Relaxed surfaces of Sc3SeS3 (I4132)

Miller indices refer to the conventional cell with roughly a = 10.6 Å. A slab's termination, or an adsorbate's site, needn't be the most stable one. Unless it was free, the lattice is the bulk crystal's, which may come from another functional.

A (100) slab with S3ScSe beyond the crystal's formula (24 S, 22 Sc and 8 Se atoms), relaxed in r2SCAN:
54
Lattice="10.58 0 0 0 10.58 0 0 0 23.0638" pbc="T T F"
S 6.655 1.581 7.211
S 3.982 3.826 7.294
Se 1.292 1.401 7.463
Se 9.255 3.961 7.476
S 4.11 9.51 7.528
S 1.152 6.498 7.598
S 6.733 6.467 7.615
Sc 9.086 1.205 7.694
Sc 4.148 1.308 7.701
Sc 1.529 4.031 7.715
Sc 9.222 6.775 7.675
S 9.148 9.285 7.666
Sc 6.435 3.982 7.789
Sc 4.068 9.277 9.851
Sc 1.451 6.577 10.098
Sc 6.481 6.626 10.099
S 3.909 1.273 10.225
S 9.31 1.329 10.168
Sc 1.34 1.385 10.189
S 1.271 3.971 10.183
Se 1.314 9.276 10.198
Sc 9.132 9.366 10.173
Sc 9.261 3.868 10.277
S 6.685 4.024 10.28
Se 9.261 6.616 10.283
S 3.959 6.69 10.267
S 6.606 9.181 10.383
S 1.316 6.689 12.681
S 1.395 1.266 12.783
Sc 3.971 1.422 12.787
S 9.199 4.017 12.839
S 9.249 9.18 12.797
Se 3.971 9.254 12.781
S 6.561 1.319 12.881
Sc 6.63 3.905 12.875
S 4.02 3.961 12.896
Sc 3.842 6.504 12.891
Se 6.604 6.594 12.866
Sc 1.191 9.244 12.965
Sc 6.741 9.293 12.966
Sc 9.358 6.593 13.213
Sc 1.145 1.308 15.274
Sc 6.819 1.259 15.349
Sc 9.438 3.982 15.363
Sc 3.796 4.085 15.37
S 3.858 6.584 15.398
Sc 3.932 9.095 15.389
S 1.443 9.403 15.449
S 9.4 6.36 15.536
S 6.442 9.372 15.466
Se 3.965 1.329 15.588
Se 6.582 3.889 15.601
S 9.272 1.464 15.769
S 1.365 3.709 15.853

A (100) slab with S5ScSe3 beyond the crystal's formula (56 S, 52 Sc and 20 Se atoms), relaxed in r2SCAN:
128
Lattice="14.9623 0 0 0 14.9623 0 0 0 25.7088" pbc="T T F"
S 7.602 1.769 7.262
S 11.101 1.971 7.262
Se 14.859 5.464 7.41
Se 3.843 13.239 7.41
S 3.611 5.491 7.521
Se 11.174 5.516 7.499
S 0.13 13.212 7.521
Se 7.529 13.187 7.499
S 3.671 1.818 7.595
S 0.07 1.923 7.595
Sc 1.925 3.813 7.575
S 7.658 5.591 7.587
Sc 9.311 7.515 7.632
S 11.072 9.339 7.566
S 7.631 9.364 7.566
Sc 9.392 11.188 7.632
S 11.044 13.112 7.587
Sc 1.816 14.89 7.575
Sc 9.439 0.12 7.732
Sc 5.674 0.163 7.686
Sc 9.264 3.62 7.732
Sc 13.029 3.577 7.686
Sc 3.728 5.811 9.838
Sc 0.012 12.892 9.838
Sc 7.378 5.522 10.019
Sc 11.485 9.274 10.039
Sc 7.218 9.429 10.039
Sc 11.325 13.181 10.019
Sc 14.871 5.789 10.056
Sc 3.831 12.914 10.056
Sc 14.792 1.834 10.153
Sc 3.911 1.906 10.153
Se 1.858 3.745 10.221
S 9.326 3.816 10.24
S 13.139 3.758 10.17
S 1.803 7.406 10.219
S 13.002 7.375 10.225
Se 9.352 7.488 10.242
Se 9.351 11.215 10.242
S 1.937 11.297 10.219
S 5.701 11.328 10.225
S 5.564 14.945 10.17
S 9.377 14.887 10.24
Se 1.883 14.958 10.221
S 5.509 3.843 10.293
Sc 11.321 5.538 10.279
S 5.658 7.449 10.281
S 13.045 11.254 10.281
Sc 7.382 13.165 10.279
S 13.193 14.86 10.293
Sc 1.746 7.532 12.645
Sc 1.995 11.171 12.645
Sc 9.27 0.064 12.74
S 0.048 1.816 12.736
S 3.693 1.925 12.736
Sc 9.433 3.677 12.74
S 7.553 9.272 12.681
S 11.15 9.431 12.681
S 0.113 5.569 12.835
S 3.627 13.134 12.835
Sc 13.092 0.139 12.854
Sc 5.611 3.601 12.854
Se 3.74 5.625 12.855
Se 7.482 5.625 12.854
S 11.109 5.569 12.874
Sc 5.611 7.672 12.854
Sc 13.092 11.031 12.854
Se 0.001 13.078 12.855
S 7.594 13.134 12.874
Se 11.221 13.078 12.854
Sc 1.952 0.064 12.969
S 11.174 1.816 12.973
S 7.529 1.925 12.973
Sc 1.789 3.677 12.969
S 3.668 9.272 13.028
S 0.072 9.431 13.028
Sc 9.476 7.532 13.064
Sc 9.227 11.171 13.064
S 5.712 3.843 15.415
Sc 14.863 5.538 15.43
S 5.564 7.449 15.428
S 13.139 11.254 15.428
Sc 3.84 13.165 15.43
S 12.991 14.86 15.415
Se 9.364 3.745 15.488
S 1.896 3.816 15.469
S 13.045 3.758 15.539
S 9.419 7.406 15.49
S 13.182 7.375 15.484
Se 1.87 7.488 15.467
Se 1.87 11.215 15.467
S 5.521 11.328 15.484
S 9.284 11.297 15.49
S 1.845 14.887 15.469
S 5.658 14.945 15.539
Se 9.339 14.958 15.488
Sc 11.393 1.834 15.556
Sc 7.31 1.906 15.556
Sc 3.844 5.522 15.69
Sc 11.313 5.789 15.653
Sc 14.699 9.274 15.67
Sc 4.003 9.429 15.67
Sc 7.39 12.914 15.653
Sc 14.859 13.181 15.69
Sc 7.494 5.811 15.871
Sc 11.209 12.892 15.871
Sc 1.783 0.12 17.977
Sc 5.548 0.163 18.023
Sc 1.958 3.62 17.977
Sc 13.155 3.577 18.023
S 7.551 1.818 18.114
S 11.152 1.923 18.114
Sc 9.297 3.813 18.134
S 3.563 5.591 18.122
Sc 1.911 7.515 18.077
S 0.15 9.339 18.142
S 3.591 9.364 18.142
Sc 1.829 11.188 18.077
S 0.177 13.112 18.122
Sc 9.406 14.89 18.134
Se 0.048 5.516 18.21
S 7.611 5.491 18.187
Se 3.692 13.187 18.21
S 11.092 13.212 18.187
Se 11.325 5.464 18.298
Se 7.378 13.239 18.298
S 3.62 1.769 18.446
S 0.121 1.971 18.446

A (100) slab (24 S, 24 Sc and 8 Se atoms), relaxed in r2SCAN:
56
Lattice="10.58 0 0 0 10.58 0 0 0 23.0638" pbc="T T F"
S 4.15 6.606 7.283
S 6.43 9.264 7.283
Se 3.987 1.364 7.419
Se 6.593 3.926 7.419
S 9.101 6.491 7.531
S 1.479 9.379 7.531
S 9.249 1.421 7.564
S 1.331 3.869 7.564
Sc 1.244 1.272 7.71
Sc 9.336 4.018 7.71
Sc 6.7 1.125 7.766
Sc 3.88 4.165 7.766
Sc 6.614 6.774 7.785
Sc 3.966 9.096 7.785
Sc 9.274 6.738 10.029
Sc 1.306 9.132 10.029
Sc 9.172 1.206 10.217
S 6.62 1.365 10.221
S 3.96 3.925 10.221
Sc 1.408 4.084 10.217
S 1.279 6.609 10.23
S 6.668 6.562 10.238
S 3.912 9.308 10.238
S 9.301 9.261 10.23
Se 1.328 1.328 10.295
Sc 4.077 1.316 10.253
Sc 6.503 3.974 10.253
Se 9.252 3.962 10.295
S 3.912 1.272 12.826
S 9.301 1.319 12.834
S 1.279 3.971 12.834
S 6.668 4.018 12.826
Sc 1.408 6.496 12.847
Sc 6.503 6.606 12.811
Se 9.252 6.618 12.769
S 3.96 6.655 12.842
S 6.62 9.215 12.842
Se 1.328 9.252 12.769
Sc 4.077 9.264 12.811
Sc 9.172 9.374 12.847
Sc 1.306 1.448 13.035
Sc 9.274 3.842 13.035
Sc 3.966 1.484 15.279
Sc 6.614 3.806 15.279
Sc 3.88 6.415 15.298
Sc 6.7 9.455 15.298
Sc 9.336 6.562 15.354
Sc 1.244 9.308 15.354
S 1.479 1.201 15.533
S 9.101 4.089 15.533
S 1.331 6.711 15.5
S 9.249 9.159 15.5
Se 6.593 6.654 15.645
Se 3.987 9.216 15.645
S 6.43 1.316 15.781
S 4.15 3.974 15.781

A (100) slab with S3ScSe beyond the crystal's formula (60 S, 58 Sc and 20 Se atoms), relaxed in r2SCAN:
138
Lattice="14.9623 0 0 0 14.9623 0 0 0 25.7088" pbc="T T F"
S 0.136 1.692 7.212
S 3.641 1.952 7.277
S 7.611 9.2 7.287
S 11.077 9.505 7.297
Se 11.244 13.132 7.43
S 0.095 5.356 7.542
Se 3.836 5.556 7.482
Se 7.464 5.603 7.454
Se 14.919 13.089 7.451
S 11.162 1.798 7.564
S 7.565 1.958 7.562
S 11.043 5.648 7.582
S 3.815 9.376 7.626
S 14.942 9.544 7.612
S 3.52 13.094 7.554
S 7.661 13.08 7.564
Sc 9.254 0.026 7.693
Sc 1.991 0.114 7.745
Sc 13.199 0.205 7.745
Sc 1.755 3.658 7.705
Sc 9.453 3.742 7.703
Sc 5.621 7.675 7.738
Sc 1.992 11.087 7.662
Sc 5.498 3.536 7.752
Sc 9.472 7.599 7.787
Sc 9.201 11.099 7.761
Sc 13.009 11.057 7.758
Sc 14.906 5.535 9.877
Sc 3.844 13.176 10.03
Sc 11.317 5.689 10.081
Sc 14.829 9.301 10.135
Sc 7.387 13.031 10.066
Sc 7.347 1.847 10.224
Sc 11.366 1.897 10.205
S 1.878 3.815 10.201
S 5.647 3.762 10.209
Se 1.877 7.483 10.167
S 5.58 7.455 10.204
Sc 3.878 9.354 10.154
S 9.35 11.311 10.223
S 13.115 11.253 10.215
S 1.87 14.878 10.213
S 13.063 14.952 10.206
Se 9.36 0.009 10.273
Se 9.343 3.743 10.286
S 13.034 3.787 10.29
Sc 3.787 5.561 10.252
Sc 7.4 5.68 10.307
S 9.35 7.393 10.254
S 13.137 7.429 10.269
Se 1.863 11.227 10.253
S 5.574 11.28 10.287
Sc 11.288 13.041 10.311
Sc 14.882 13.169 10.297
S 5.648 14.93 10.259
Sc 1.774 0.078 12.743
Sc 1.967 3.669 12.721
S 7.522 1.829 12.814
S 11.18 1.918 12.806
Se 0.002 5.612 12.831
S 3.668 5.616 12.828
Sc 9.255 7.554 12.827
S 0.045 9.303 12.752
S 3.695 9.401 12.779
Sc 9.452 11.146 12.751
S 0.065 13.094 12.849
Se 3.735 13.095 12.845
Sc 5.611 0.173 12.854
S 3.7 1.829 12.894
S 0.042 1.918 12.903
Sc 13.092 3.574 12.854
S 7.553 5.616 12.881
Se 11.22 5.612 12.878
Sc 1.967 7.554 12.882
Sc 13.092 7.649 12.854
S 7.527 9.401 12.93
Sc 5.611 11.051 12.854
Se 7.487 13.095 12.864
S 11.157 13.094 12.86
Sc 9.448 0.078 12.966
Sc 9.255 3.669 12.987
S 11.177 9.303 12.957
Sc 1.769 11.146 12.957
Se 1.862 0.009 15.436
Se 1.879 3.743 15.423
S 13.15 3.787 15.419
Sc 3.821 5.68 15.402
S 13.047 7.429 15.44
S 5.648 11.28 15.422
Sc 14.897 13.041 15.398
Sc 11.302 13.169 15.411
S 5.574 14.93 15.45
Sc 3.874 1.847 15.485
Sc 14.818 1.897 15.504
S 5.574 3.762 15.5
S 9.344 3.815 15.508
Sc 7.435 5.561 15.457
S 1.872 7.393 15.455
S 5.641 7.455 15.505
Se 9.344 7.483 15.542
Se 9.359 11.227 15.456
S 1.871 11.311 15.486
S 13.069 11.253 15.494
S 9.352 14.878 15.496
S 13.121 14.952 15.503
Sc 14.867 5.689 15.628
Sc 11.356 9.301 15.574
Sc 7.344 9.354 15.555
Sc 3.834 13.031 15.643
Sc 7.377 13.176 15.679
Sc 11.278 5.535 15.832
Sc 1.75 7.599 17.922
Sc 2.021 11.099 17.948
Sc 1.967 0.026 18.016
Sc 9.23 0.114 17.964
Sc 12.985 0.205 17.964
Sc 5.724 3.536 17.957
Sc 1.769 3.742 18.006
Sc 9.467 3.658 18.004
Sc 5.601 7.675 17.971
Sc 9.229 11.087 18.047
Sc 13.175 11.057 17.951
S 0.059 1.798 18.145
S 3.657 1.958 18.147
S 0.179 5.648 18.127
S 7.407 9.376 18.083
S 11.242 9.544 18.097
S 3.561 13.08 18.145
S 11.127 5.356 18.167
Se 7.386 5.556 18.226
S 7.702 13.094 18.155
Se 3.758 5.603 18.255
Se 11.265 13.089 18.257
Se 14.94 13.132 18.279
S 7.581 1.952 18.432
S 3.61 9.2 18.422
S 0.145 9.505 18.412
S 11.085 1.692 18.497

A (100) slab with S3ScSe beyond the crystal's formula (48 S, 46 Sc and 16 Se atoms), relaxed in r2SCAN:
110
Lattice="10.58 0 0 0 21.1599 0 0 0 23.0638" pbc="T T F"
S 3.731 6.383 7.132
S 1.49 14.559 7.338
S 3.758 17.206 7.279
Se 3.919 1.196 7.443
S 1.381 3.874 7.359
Se 1.331 9.334 7.405
Se 3.989 12.031 7.43
S 6.426 3.754 7.51
S 9.44 6.753 7.468
S 6.764 9.492 7.499
Se 1.306 19.835 7.488
S 9.23 1.166 7.596
Sc 9.249 9.252 7.61
S 9.32 11.892 7.56
Sc 6.712 11.995 7.641
S 6.501 14.51 7.582
S 9.397 17.28 7.613
S 6.584 19.873 7.638
Sc 6.663 1.311 7.724
Sc 3.878 4.095 7.691
Sc 1.409 6.458 7.675
Sc 1.313 12.065 7.701
Sc 1.206 1.483 7.775
Sc 3.98 14.697 7.799
Sc 1.315 16.995 7.835
Sc 4.025 19.61 7.81
Sc 9.157 19.748 7.775
Sc 9.269 6.47 9.911
Sc 6.582 4.07 9.964
Sc 6.4 9.114 9.982
Sc 6.631 14.704 10.043
Sc 1.532 9.249 10.143
S 3.973 9.384 10.129
Sc 9.244 17.085 10.099
S 1.297 1.263 10.245
Sc 9.329 1.415 10.242
S 4.004 3.874 10.208
S 9.169 3.948 10.213
S 6.681 6.601 10.172
S 1.27 6.68 10.173
Se 9.266 9.266 10.207
S 1.346 11.855 10.174
Sc 3.896 11.89 10.198
Se 6.649 11.909 10.247
Sc 9.392 12.053 10.171
Sc 3.836 1.299 10.293
Se 6.586 1.302 10.323
S 4.057 14.488 10.267
S 9.218 14.56 10.293
S 1.25 17.247 10.308
Sc 6.508 19.709 10.273
Sc 1.413 19.826 10.315
S 3.957 19.861 10.273
S 6.679 17.197 10.419
Se 9.247 19.836 10.37
S 6.679 9.253 12.645
Se 6.586 3.988 12.741
Sc 1.413 6.624 12.749
Se 9.247 6.614 12.693
Sc 9.329 3.875 12.822
S 1.297 4.027 12.819
Sc 3.836 3.991 12.771
S 3.957 6.589 12.79
Sc 6.508 6.741 12.791
S 1.25 9.203 12.756
S 9.218 11.89 12.771
S 4.057 11.962 12.796
Se 6.649 14.541 12.817
S 9.169 1.342 12.85
S 4.004 1.416 12.856
Sc 9.392 14.396 12.892
S 1.346 14.595 12.89
Sc 3.896 14.56 12.866
S 3.973 17.066 12.935
Sc 1.532 17.201 12.921
Se 9.266 17.184 12.857
S 1.27 19.77 12.891
S 6.681 19.849 12.892
Sc 9.244 9.365 12.965
Sc 6.631 11.746 13.021
Sc 6.582 1.22 13.1
Sc 6.4 17.336 13.082
Sc 9.269 19.98 13.152
Sc 1.315 9.455 15.229
Sc 1.206 3.807 15.288
Sc 6.663 3.979 15.34
Sc 9.157 6.702 15.289
Sc 4.025 6.84 15.253
Sc 3.98 11.753 15.264
Sc 3.878 1.195 15.373
S 6.584 6.577 15.426
Sc 1.313 14.385 15.363
Sc 6.712 14.454 15.423
Sc 1.409 19.992 15.389
S 9.23 4.124 15.468
S 9.397 9.17 15.451
S 6.501 11.94 15.482
S 9.32 14.558 15.503
Sc 9.249 17.198 15.454
S 6.426 1.536 15.554
Se 3.919 4.094 15.621
Se 1.306 6.614 15.576
Se 3.989 14.419 15.633
S 6.764 16.958 15.565
S 9.44 19.697 15.596
S 1.381 1.416 15.705
S 1.49 11.891 15.726
Se 1.331 17.116 15.659
S 3.758 9.244 15.785
S 3.731 20.067 15.932

A (100) slab with S5ScSe beyond the crystal's formula (62 S, 58 Sc and 20 Se atoms), relaxed in r2SCAN:
140
Lattice="14.9623 0 0 0 14.9623 0 0 0 30.77" pbc="T T F"
S 9.356 1.921 7.864
Sc 9.279 0.296 9.672
Sc 9.428 3.538 9.685
S 0.145 1.716 9.794
S 7.611 9.225 9.792
S 11.079 9.538 9.802
S 3.628 1.993 9.859
Se 11.267 13.193 9.944
Se 3.797 5.605 10.048
Se 7.439 5.603 9.966
S 10.973 5.615 10.022
Se 14.948 13.109 10.005
S 7.731 13.168 10.006
S 0.076 5.384 10.115
S 14.947 9.575 10.149
S 3.536 13.124 10.119
Sc 9.468 7.611 10.249
Sc 5.621 7.692 10.242
S 3.818 9.405 10.166
Sc 1.999 11.121 10.205
Sc 9.204 11.144 10.226
Sc 2 0.145 10.301
Sc 13.22 0.209 10.321
S 11.307 1.847 10.336
S 7.421 1.97 10.343
Sc 5.474 3.594 10.322
Sc 1.741 3.687 10.266
Sc 13.008 11.099 10.259
Sc 14.911 5.569 12.445
Sc 11.297 5.678 12.482
Sc 7.407 13.092 12.468
Sc 3.834 13.198 12.588
Se 9.355 0.047 12.7
Se 9.347 3.761 12.713
S 9.371 7.415 12.732
Se 1.875 7.527 12.728
S 5.598 7.489 12.713
Sc 14.814 9.327 12.661
Sc 3.888 9.391 12.687
S 9.329 11.347 12.707
S 13.099 11.278 12.723
Sc 7.325 1.902 12.836
Sc 11.388 1.902 12.829
S 5.629 3.832 12.788
S 13.037 3.815 12.841
S 1.885 3.862 12.769
Sc 3.779 5.618 12.802
Sc 7.423 5.709 12.813
S 13.128 7.443 12.804
Se 1.867 11.24 12.805
S 5.579 11.325 12.821
Sc 11.265 13.07 12.819
S 1.864 14.889 12.776
S 13.083 14.942 12.785
S 5.648 14.954 12.816
Sc 14.896 13.166 12.854
Sc 9.443 11.171 15.249
Sc 1.775 0.097 15.307
Sc 1.961 3.71 15.287
Sc 9.267 7.596 15.321
S 0.037 9.34 15.289
S 3.703 9.425 15.321
Sc 5.611 0.161 15.385
S 3.692 1.847 15.386
S 7.53 1.847 15.384
S 0.048 1.958 15.389
S 11.173 1.958 15.381
Sc 13.092 3.653 15.385
Se 0.01 5.651 15.408
S 3.655 5.656 15.395
S 7.566 5.656 15.375
Se 11.212 5.651 15.362
Sc 1.955 7.596 15.449
Sc 13.092 7.671 15.385
S 7.519 9.425 15.449
Sc 5.611 11.087 15.385
S 0.073 13.116 15.414
Se 3.728 13.117 15.414
Se 7.493 13.117 15.355
S 11.148 13.116 15.356
Sc 9.447 0.097 15.463
Sc 9.261 3.71 15.483
S 11.184 9.34 15.481
Sc 1.779 11.171 15.521
Sc 3.897 1.902 17.934
Sc 14.796 1.902 17.941
S 13.147 3.815 17.929
S 5.643 11.325 17.949
Sc 11.288 13.166 17.916
S 5.593 3.832 17.982
S 9.337 3.862 18.001
Sc 7.443 5.618 17.968
Sc 3.798 5.709 17.957
S 1.851 7.415 18.038
S 13.056 7.443 17.966
Se 9.347 7.527 18.042
Se 9.355 11.24 17.965
S 13.085 11.278 18.046
Sc 14.919 13.07 17.951
S 9.358 14.889 17.994
S 13.101 14.942 17.985
S 5.573 14.954 17.954
Se 1.867 0.047 18.07
Se 1.875 3.761 18.057
S 5.624 7.489 18.057
Sc 11.371 9.327 18.109
Sc 7.334 9.391 18.083
S 1.893 11.347 18.063
Sc 7.388 13.198 18.182
Sc 11.273 5.569 18.325
Sc 14.887 5.678 18.288
Sc 3.815 13.092 18.302
Sc 12.964 0.209 20.449
S 14.878 1.847 20.434
S 3.801 1.97 20.427
Sc 5.747 3.594 20.448
Sc 9.221 0.145 20.469
Sc 9.481 3.687 20.504
Sc 1.753 7.611 20.521
Sc 5.601 7.692 20.528
Sc 2.018 11.144 20.544
Sc 13.176 11.099 20.511
S 7.404 9.405 20.604
S 11.237 9.575 20.621
Sc 9.223 11.121 20.565
S 11.146 5.384 20.655
S 0.249 5.615 20.748
Se 7.425 5.605 20.722
S 7.686 13.124 20.651
Se 3.783 5.603 20.804
Se 11.236 13.109 20.765
S 3.491 13.168 20.764
Se 14.917 13.193 20.826
S 7.593 1.993 20.911
S 11.077 1.716 20.976
S 3.611 9.225 20.978
S 0.143 9.538 20.968
Sc 1.943 0.296 21.098
Sc 1.794 3.538 21.085
S 1.865 1.921 22.906

A (100) slab with S2 beyond the crystal's formula (50 S, 48 Sc and 16 Se atoms), relaxed in r2SCAN:
114
Lattice="10.58 0 0 0 21.1599 0 0 0 28.125" pbc="T T F"
S 2.642 15.855 7.888
Sc 3.742 14.659 9.698
Sc 1.582 17.07 9.721
S 9.122 1.33 9.832
S 6.797 9.256 9.82
S 9.066 11.912 9.816
S 6.86 19.83 9.83
Se 9.257 6.584 9.947
Se 6.656 4.01 9.959
S 4.126 12.104 9.999
Se 6.629 14.613 9.959
Se 9.3 17.118 9.968
S 1.215 19.622 10.016
S 4.166 1.447 10.085
S 1.34 4.082 10.062
S 3.999 6.517 10.101
S 1.173 9.157 10.073
Sc 3.918 3.917 10.24
Sc 1.421 6.686 10.227
Sc 6.654 1.152 10.313
Sc 9.365 3.778 10.279
Sc 6.547 6.817 10.291
Sc 9.264 9.434 10.317
Sc 6.598 11.76 10.274
Sc 9.326 14.345 10.326
S 4.111 17.202 10.322
Sc 6.61 17.386 10.317
Sc 9.331 19.983 10.274
S 1.241 14.532 10.375
Sc 3.946 11.818 12.467
Sc 1.393 19.906 12.495
Sc 3.989 1.208 12.584
Sc 1.345 9.379 12.572
S 1.411 1.308 12.683
Sc 1.26 3.868 12.687
S 9.29 4.013 12.739
S 6.624 6.577 12.749
Sc 4.073 6.739 12.743
S 6.544 11.95 12.743
Se 3.973 14.552 12.725
S 3.961 19.834 12.749
S 9.383 19.779 12.747
S 6.582 1.381 12.774
Se 3.996 3.975 12.841
Sc 6.747 3.971 12.793
Se 1.334 6.614 12.812
Sc 9.167 6.621 12.78
S 9.324 9.21 12.773
S 3.928 9.273 12.769
S 1.381 11.904 12.827
Sc 6.695 14.532 12.805
S 9.239 14.582 12.784
S 6.683 17.147 12.772
Se 1.369 17.174 12.75
Sc 9.232 17.194 12.821
Sc 4.109 17.287 12.818
Sc 1.224 14.424 12.881
Sc 1.224 1.446 15.244
Sc 6.695 1.338 15.32
S 9.239 1.288 15.341
S 1.381 3.966 15.298
Sc 9.167 9.249 15.345
Se 1.334 9.256 15.313
Se 3.996 11.895 15.284
Sc 6.747 11.899 15.332
Sc 4.109 19.743 15.307
Sc 9.232 19.836 15.304
Se 3.973 1.318 15.4
S 6.544 3.92 15.382
S 3.928 6.596 15.356
S 9.324 6.66 15.352
Sc 4.073 9.131 15.382
S 6.624 9.293 15.376
S 9.29 11.857 15.386
Sc 1.26 12.002 15.438
S 6.582 14.489 15.351
S 1.411 14.562 15.442
S 3.961 17.196 15.376
S 9.383 17.251 15.378
Se 1.369 19.856 15.375
S 6.683 19.883 15.353
Sc 3.989 14.662 15.541
Sc 1.345 6.491 15.553
Sc 1.393 17.124 15.63
Sc 3.946 4.052 15.658
S 1.241 1.338 17.75
Sc 9.326 1.525 17.799
Sc 9.264 6.436 17.808
Sc 6.547 9.053 17.834
Sc 9.365 12.092 17.846
Sc 6.654 14.718 17.812
Sc 6.61 19.644 17.808
S 4.111 19.828 17.803
Sc 6.598 4.11 17.851
Sc 1.421 9.184 17.898
Sc 3.918 11.953 17.885
Sc 9.331 17.047 17.851
S 3.999 9.353 18.024
S 4.166 14.423 18.04
S 4.126 3.766 18.126
S 1.173 6.712 18.052
S 1.34 11.788 18.063
S 1.215 17.407 18.109
Se 6.629 1.257 18.166
Se 9.257 9.286 18.178
Se 6.656 11.86 18.166
Se 9.3 19.912 18.157
S 9.066 3.958 18.309
S 6.797 6.614 18.305
S 9.122 14.54 18.293
S 6.86 17.2 18.295
Sc 3.742 1.211 18.427
Sc 1.582 19.96 18.404
S 2.642 0.015 20.237

A (100) slab with S2 beyond the crystal's formula (26 S, 24 Sc and 8 Se atoms), relaxed in r2SCAN:
58
Lattice="10.58 0 0 0 10.58 0 0 0 28.125" pbc="T T F"
S 5.243 2.645 7.893
Sc 4.033 1.562 9.708
Sc 6.454 3.728 9.708
S 1.282 6.813 9.836
S 9.206 9.057 9.836
S 1.477 1.174 10.026
S 9.01 4.116 10.025
Se 6.502 6.601 9.965
Se 3.986 9.27 9.964
S 6.581 1.205 10.329
S 3.905 4.085 10.329
Sc 3.725 6.583 10.313
Sc 9.369 6.587 10.275
Sc 1.119 9.284 10.276
Sc 6.763 9.287 10.313
Sc 1.203 1.355 12.498
Sc 9.282 3.935 12.497
Se 3.929 1.338 12.74
Se 6.556 3.951 12.739
Sc 6.664 1.21 12.817
S 9.222 1.37 12.751
S 1.263 3.92 12.751
Sc 3.821 4.08 12.817
S 9.155 6.522 12.752
S 3.96 6.654 12.773
Sc 6.569 6.669 12.814
Sc 3.916 9.2 12.815
S 6.525 9.216 12.773
S 1.331 9.348 12.752
Sc 9.111 1.21 15.308
Sc 1.374 4.08 15.308
Sc 9.206 6.67 15.31
Sc 1.279 9.201 15.311
Se 1.266 1.339 15.386
S 6.553 1.37 15.374
S 3.932 3.92 15.374
Se 9.219 3.952 15.385
S 6.621 6.522 15.373
S 1.235 6.654 15.352
S 9.25 9.216 15.352
S 3.865 9.348 15.373
Sc 3.992 1.355 15.628
Sc 6.493 3.935 15.627
S 9.195 1.205 17.796
S 1.291 4.085 17.796
Sc 1.474 6.583 17.812
Sc 6.409 6.586 17.849
Sc 4.079 9.283 17.85
Sc 9.015 9.287 17.812
S 3.72 1.174 18.1
S 6.767 4.116 18.099
Se 9.276 6.6 18.161
Se 1.212 9.269 18.16
S 3.916 6.813 18.289
S 6.572 9.057 18.289
Sc 1.164 1.562 18.417
Sc 9.323 3.728 18.417
S 10.533 2.645 20.232

A (100) slab with SScSe beyond the crystal's formula (58 S, 58 Sc and 20 Se atoms), relaxed in r2SCAN:
136
Lattice="14.9623 0 0 0 14.9623 0 0 0 25.7088" pbc="T T F"
S 0.212 1.803 7.247
S 7.599 9.206 7.295
S 11.071 9.515 7.284
S 3.79 1.786 7.419
Se 3.73 5.476 7.443
Se 7.435 5.608 7.437
Se 14.914 13.119 7.43
Se 11.269 13.155 7.428
S 11.035 5.652 7.521
S 11.184 1.826 7.556
S 7.565 1.939 7.555
S 3.79 9.346 7.613
S 14.933 9.552 7.602
S 3.547 13.066 7.559
S 7.674 13.093 7.563
Sc 9.283 0.04 7.702
Sc 9.438 3.732 7.7
Sc 5.613 7.684 7.735
Sc 1.992 11.081 7.673
Sc 1.964 0.009 7.767
Sc 13.206 0.252 7.769
Sc 2.07 3.395 7.798
Sc 5.585 3.551 7.783
Sc 9.469 7.61 7.787
Sc 9.198 11.111 7.767
Sc 12.998 11.064 7.763
Sc 11.324 5.673 10.028
Sc 3.858 13.167 10.047
Se 1.84 7.452 10.133
Sc 7.387 13.03 10.064
S 13.073 0.01 10.214
Sc 7.374 1.852 10.232
Sc 11.369 1.927 10.218
S 1.815 3.824 10.197
S 5.649 3.762 10.228
S 13.099 3.8 10.228
S 5.552 7.439 10.189
S 9.351 7.396 10.241
S 13.132 7.442 10.231
Sc 3.86 9.346 10.156
Sc 14.824 9.306 10.156
S 9.357 11.319 10.222
S 13.117 11.263 10.215
S 1.878 14.873 10.216
Se 9.372 0.014 10.277
Se 9.342 3.752 10.267
Sc 3.763 5.537 10.271
Sc 7.399 5.682 10.307
Se 1.859 11.228 10.257
S 5.577 11.265 10.283
Sc 11.293 13.059 10.311
Sc 14.884 13.177 10.306
S 5.658 14.927 10.263
Sc 14.867 5.581 10.387
Sc 1.765 0.087 12.75
S 7.524 1.831 12.831
S 11.192 1.92 12.813
Sc 1.95 3.672 12.762
S 3.661 5.619 12.831
Se 11.232 5.618 12.754
Sc 9.257 7.561 12.824
S 0.042 9.307 12.768
S 3.693 9.394 12.778
Sc 9.459 11.143 12.754
Se 3.737 13.093 12.848
Sc 5.611 0.193 12.854
S 3.698 1.831 12.878
S 0.03 1.92 12.896
Sc 13.092 3.572 12.854
Sc 9.271 3.672 12.947
S 7.56 5.619 12.877
Sc 1.965 7.561 12.885
Sc 13.092 7.655 12.854
S 11.18 9.307 12.941
S 7.529 9.394 12.931
Sc 5.611 11.035 12.854
S 0.062 13.098 12.851
Se 7.485 13.093 12.86
S 11.16 13.098 12.858
Sc 9.457 0.087 12.959
Se 14.952 5.618 12.954
Sc 1.763 11.143 12.954
Sc 11.317 5.581 15.322
Se 1.85 0.014 15.432
Se 1.88 3.752 15.442
Sc 7.458 5.537 15.438
Sc 3.823 5.682 15.402
S 5.645 11.265 15.425
Sc 14.891 13.059 15.398
Sc 11.3 13.177 15.403
S 5.564 14.927 15.445
S 13.111 0.01 15.495
Sc 3.848 1.852 15.477
Sc 14.815 1.927 15.49
S 5.573 3.762 15.48
S 9.407 3.824 15.512
S 13.085 3.8 15.481
S 1.871 7.396 15.467
S 5.67 7.439 15.52
S 13.052 7.442 15.478
Se 9.363 11.228 15.452
S 1.864 11.319 15.487
S 13.067 11.263 15.494
S 9.343 14.873 15.492
Se 9.382 7.452 15.576
Sc 7.362 9.346 15.553
Sc 11.361 9.306 15.553
Sc 3.835 13.03 15.645
Sc 14.861 5.673 15.68
Sc 7.364 13.167 15.661
Sc 9.258 0.009 17.942
Sc 12.978 0.252 17.94
Sc 9.152 3.395 17.911
Sc 5.636 3.551 17.926
Sc 1.753 7.61 17.922
Sc 2.024 11.111 17.942
Sc 13.186 11.064 17.946
Sc 1.938 0.04 18.007
Sc 1.783 3.732 18.009
Sc 5.608 7.684 17.974
Sc 9.23 11.081 18.036
S 7.432 9.346 18.095
S 11.251 9.552 18.107
S 3.548 13.093 18.146
S 7.675 13.066 18.15
S 0.037 1.826 18.153
S 3.657 1.939 18.154
S 0.187 5.652 18.188
S 7.432 1.786 18.29
Se 7.491 5.476 18.266
Se 3.787 5.608 18.272
Se 11.27 13.119 18.279
Se 14.915 13.155 18.28
S 3.623 9.206 18.413
S 0.151 9.515 18.424
S 11.01 1.803 18.462
